Relaxed structures: Fm-3m Ag(100) on I-4 ZnAl2Te4(100)

8 cells of Ag(100) on 1 of ZnAl2Te4(100), with [011] along [010]; the film is strained by +4.0% and +2.5% in the plane and −4.6% along its normal. The learned potential PET-MAD placed the film on the substrate, for up to three pairs of terminations. DFT then relaxed up to 6 Å on each side of the interface, with the rest of the substrate held and the rest of the film rigid, and the same atoms of each slab alone.

The interface (Ag48Al12Te24Zn6), relaxed in r2SCAN+rVV10:
90
Lattice="6.006 0 0 0 11.8358 0 0 0 43.2" pbc="T T F"
Te 4.556 7.337 7.081
Te 1.445 10.41 7.164
Al 5.968 8.815 8.586
Zn 3.402 6.426 9.108
Al 2.594 11.357 9.178
Te 1.428 1.603 10.186
Te 4.589 4.353 10.216
Te 1.482 7.556 10.416
Te 4.514 10.209 10.407
Zn 6.002 0.029 11.825
Al 3.015 2.972 11.817
Al 0.005 5.905 11.812
Te 4.437 7.488 13.226
Te 1.59 10.266 13.246
Te 4.572 1.57 13.402
Te 1.413 4.348 13.382
Al 3.003 0 14.815
Zn 3.003 5.918 14.815
Al 0 8.877 14.815
Te 1.434 1.57 16.229
Te 4.593 4.348 16.249
Te 1.569 7.488 16.405
Te 4.416 10.266 16.385
Zn 0 0 17.818
Al 3.003 2.959 17.818
Al 0 5.918 17.818
Te 4.437 7.488 19.232
Te 1.59 10.266 19.252
Te 4.572 1.57 19.408
Te 1.413 4.348 19.388
Zn 2.873 6.039 20.821
Al 5.995 8.89 20.819
Al 3.093 11.74 20.824
Te 4.663 4.535 22.028
Te 1.357 1.242 22.227
Te 1.458 7.564 22.522
Te 4.495 10.214 22.49
Al 3.037 2.928 23.245
Al 5.484 6.254 23.919
Zn 0.737 11.066 24.116
Te 4.593 1.485 24.748
Te 1.616 4.565 24.722
Ag 3.32 6.205 26.199
Ag 0.232 9.111 26.163
Ag 3.169 9.026 26.309
Ag 0.061 6.295 26.444
Ag 2.974 11.828 26.387
Ag 0.194 0.021 26.543
Ag 0.114 3.066 26.546
Ag 3.141 3.058 26.62
Ag 1.685 7.56 28.307
Ag 4.62 7.621 28.342
Ag 4.637 1.564 28.437
Ag 1.635 4.657 28.356
Ag 4.634 4.663 28.394
Ag 1.655 10.418 28.399
Ag 4.606 10.45 28.371
Ag 1.624 1.573 28.466
Ag 0.123 0.102 30.328
Ag 3.137 0.115 30.347
Ag 0.13 3.127 30.312
Ag 3.134 3.123 30.301
Ag 0.144 6.094 30.297
Ag 3.136 6.085 30.323
Ag 0.138 9 30.32
Ag 3.136 9.002 30.359
Ag 1.635 1.621 32.267
Ag 4.638 1.621 32.267
Ag 1.635 4.58 32.267
Ag 4.638 4.58 32.267
Ag 1.635 7.538 32.267
Ag 4.638 7.538 32.267
Ag 1.635 10.497 32.267
Ag 4.638 10.497 32.267
Ag 0.131 0.14 34.224
Ag 3.134 0.14 34.224
Ag 0.131 3.099 34.224
Ag 3.134 3.099 34.224
Ag 0.131 6.058 34.224
Ag 3.134 6.058 34.224
Ag 0.131 9.017 34.224
Ag 3.134 9.017 34.224
Ag 1.631 1.621 36.13
Ag 4.634 1.621 36.13
Ag 1.631 4.58 36.13
Ag 4.634 4.58 36.13
Ag 1.631 7.539 36.13
Ag 4.634 7.539 36.13
Ag 1.631 10.498 36.13
Ag 4.634 10.498 36.13

The strained slab of Fm-3m Ag(100) alone (Ag48), relaxed in r2SCAN+rVV10:
48
Lattice="6.006 0 0 0 11.8358 0 0 0 23.04" pbc="T T F"
Ag 0.128 0.136 6.686
Ag 3.131 0.136 6.686
Ag 0.128 3.095 6.686
Ag 3.131 3.095 6.686
Ag 0.128 6.054 6.686
Ag 3.131 6.054 6.686
Ag 0.128 9.013 6.686
Ag 3.131 9.013 6.686
Ag 1.631 1.614 8.593
Ag 4.634 1.614 8.593
Ag 1.631 4.573 8.593
Ag 4.634 4.573 8.593
Ag 1.631 7.532 8.593
Ag 4.634 7.532 8.593
Ag 1.631 10.491 8.593
Ag 4.634 10.491 8.593
Ag 0.13 0.134 10.55
Ag 3.133 0.134 10.55
Ag 0.13 3.092 10.55
Ag 3.133 3.092 10.55
Ag 0.13 6.051 10.55
Ag 3.133 6.051 10.55
Ag 0.13 9.01 10.55
Ag 3.133 9.01 10.55
Ag 1.633 1.613 12.49
Ag 4.636 1.613 12.49
Ag 1.633 4.572 12.49
Ag 4.636 4.572 12.49
Ag 1.633 7.531 12.49
Ag 4.636 7.531 12.49
Ag 1.633 10.49 12.49
Ag 4.636 10.49 12.49
Ag 0.129 0.132 14.447
Ag 3.132 0.132 14.447
Ag 0.129 3.091 14.447
Ag 3.132 3.091 14.447
Ag 0.129 6.05 14.447
Ag 3.132 6.05 14.447
Ag 0.129 9.009 14.447
Ag 3.132 9.009 14.447
Ag 1.629 1.614 16.354
Ag 4.632 1.614 16.354
Ag 1.629 4.573 16.354
Ag 4.632 4.573 16.354
Ag 1.629 7.532 16.354
Ag 4.632 7.532 16.354
Ag 1.629 10.491 16.354
Ag 4.632 10.491 16.354
